Relaxed crystal structures

K8Cr4UO18(NO3)2 (P-1), relaxed in r2SCAN:
{"group": "P-1", "cell": {"a": 6.993, "b": 9.712, "c": 9.688, "alpha": 105.84, "beta": 98.32, "gamma": 93.11}, "sites": [["K", "2i", -0.0067, 0.2632, 0.7529], ["K", "2i", 0.2581, 0.5098, 0.5433], ["K", "2i", 0.383, 0.0933, 0.3522], ["K", "2i", 0.3877, 0.6874, 0.9441], ["Cr", "2i", 0.1227, 0.8737, 0.6347], ["Cr", "2i", 0.1477, 0.3898, 0.1618], ["U", "1a", 0, 0, 0], ["N", "2i", 0.4974, 0.7023, 0.2916], ["O", "2i", 0.0095, 0.4705, 0.2739], ["O", "2i", 0.0175, 0.2411, 0.0398], ["O", "2i", 0.0129, 0.9844, 0.7637], ["O", "2i", 0.0406, 0.2468, 0.4759], ["O", "2i", 0.2185, 0.4958, 0.0728], ["O", "2i", 0.2287, 0.9661, 0.5465], ["O", "2i", 0.2608, 0.0059, 0.0456], ["O", "2i", 0.2841, 0.7942, 0.7138], ["O", "2i", 0.3352, 0.3445, 0.2533], ["O", "2i", 0.3801, 0.3653, 0.7745], ["O", "2i", 0.4112, 0.7933, 0.2433], ["O", "2i", 0.46, 0.6783, 0.4064]]}

NaLi(NO3)2 (Pc), relaxed in r2SCAN:
{"group": "Pc", "cell": {"a": 5.917, "b": 4.883, "c": 7.836, "beta": 105.72}, "sites": [["Li", "2a", 0, 0.017, 0.02], ["Na", "2a", 0.5008, 0.5029, 0.0094], ["N", "2a", 0.004, 0.5274, 0.2561], ["O", "2a", 0.0083, 0.2714, 0.2527], ["O", "2a", 0.1165, 0.6535, 0.3917], ["O", "2a", 0.8875, 0.6587, 0.124], ["N", "2a", 0.5047, 0.9953, 0.7601], ["O", "2a", 0.5101, 0.7405, 0.7601], ["O", "2a", 0.6437, 0.1265, 0.8817], ["O", "2a", 0.3603, 0.1205, 0.6386]]}

Na4Al3Si3O12(NO3) (Ccc2), relaxed in r2SCAN:
{"group": "Ccc2", "cell": {"a": 12.617, "b": 12.606, "c": 8.999}, "sites": [["Na", "8d", 0.4394, 0.2545, 0.19], ["Na", "8d", 0.2451, 0.0656, 0.8074], ["Al", "8d", 0.3763, 0.1242, 0.4994], ["Al", "4a", 0, 0, 0.2512], ["Si", "8d", 0.3747, 0.3749, 0.5003], ["Si", "4b", 0, 0.5, 0.25], ["O", "8d", 0.3967, 0.2547, 0.4443], ["O", "8d", 0.2459, 0.1041, 0.557], ["O", "8d", 0.539, 0.0996, 0.1493], ["O", "8d", 0.3999, 0.9619, 0.8506], ["O", "8d", 0.5486, 0.3974, 0.1415], ["O", "8d", 0.104, 0.9532, 0.8602], ["N", "4c", 0.25, 0.25, 0.0165], ["O", "4c", 0.25, 0.25, 0.1556], ["O", "8d", 0.3314, 0.2791, 0.9468]]}

NaLi2(NO3)3 (C2/c), relaxed in r2SCAN:
{"group": "C2/c", "cell": {"a": 17.167, "b": 4.822, "c": 7.659, "beta": 99.98}, "sites": [["Na", "4a", 0, 0, 0], ["Li", "8f", 0.1704, 0.4956, 0.6797], ["N", "4e", 0, 0.4977, 0.75], ["N", "8f", 0.171, 0.0103, 0.4209], ["O", "4e", 0, 0.24, 0.75], ["O", "8f", 0.0492, 0.6271, 0.6781], ["O", "8f", 0.1678, 0.7509, 0.4202], ["O", "8f", 0.2134, 0.1346, 0.3282], ["O", "8f", 0.1314, 0.1465, 0.5134]]}

KLi3(NO3)4 (R32), relaxed in r2SCAN:
{"group": "R32", "cell": {"a": 9.746, "c": 8.069}, "sites": [["K", "3a", 0, 0, 0], ["Li", "9d", 0.538, 0, 0], ["N", "3b", 0, 0, 0.5], ["N", "9e", 0.4557, 0, 0.5], ["O", "9e", 0.8714, 0, 0.5], ["O", "9e", 0.5849, 0, 0.5], ["O", "18f", 0.4549, 0.1249, 0.5308]]}

NaLi3(NO3)4 (R32), relaxed in r2SCAN:
{"group": "R32", "cell": {"a": 9.586, "c": 7.761}, "sites": [["Na", "3a", 0, 0, 0], ["Li", "9d", 0.5341, 0, 0], ["N", "3b", 0, 0, 0.5], ["N", "9e", 0.462, 0, 0.5], ["O", "9e", 0.5925, 0, 0.5], ["O", "9e", 0.8695, 0, 0.5], ["O", "18f", 0.0007, 0.2041, 0.1825]]}

Na2Li(NO3)3 (Cc), relaxed in r2SCAN:
{"group": "Cc", "cell": {"a": 17.603, "b": 4.963, "c": 7.904, "beta": 99.98}, "sites": [["Li", "4a", 0, 0.0258, 0.975], ["Na", "4a", 0.1643, 0.4913, 0.6455], ["Na", "4a", 0.8364, 0.4966, 0.8373], ["N", "4a", 0.0015, 0.5302, 0.7476], ["N", "4a", 0.1631, -0.0019, 0.4041], ["N", "4a", 0.8403, -0.0006, 0.0802], ["O", "4a", 0.0032, 0.2784, 0.7547], ["O", "4a", 0.0387, 0.6523, 0.6497], ["O", "4a", 0.9626, 0.6615, 0.838], ["O", "4a", 0.1692, 0.7476, 0.4017], ["O", "4a", 0.2053, 0.1408, 0.3287], ["O", "4a", 0.1154, 0.1068, 0.4835], ["O", "4a", 0.8382, 0.7484, 0.0857], ["O", "4a", 0.7965, 0.1358, 0.1553], ["O", "4a", 0.8857, 0.1157, -0.0017]]}

NaLi(NO3)2 (R-3), relaxed in r2SCAN:
{"group": "R-3", "cell": {"a": 4.854, "c": 15.746}, "sites": [["Na", "3a", 0, 0, 0], ["Li", "3b", 0, 0, 0.5], ["N", "6c", 0, 0, 0.2438], ["O", "18f", 0.2414, -0.03, 0.2443]]}

NaLi(NO3)2 (P21/c), relaxed in r2SCAN:
{"group": "P2_1/c", "cell": {"a": 7.819, "b": 4.817, "c": 5.899, "beta": 104.12}, "sites": [["Li", "2a", 0, 0, 0], ["Na", "2b", 0.5, 0, 0], ["N", "4e", 0.2319, 0.4912, 0.9926], ["O", "4e", 0.225, 0.2317, 0.0008], ["O", "4e", 0.3631, 0.6144, 0.1145], ["O", "4e", 0.1097, 0.6261, 0.8629]]}
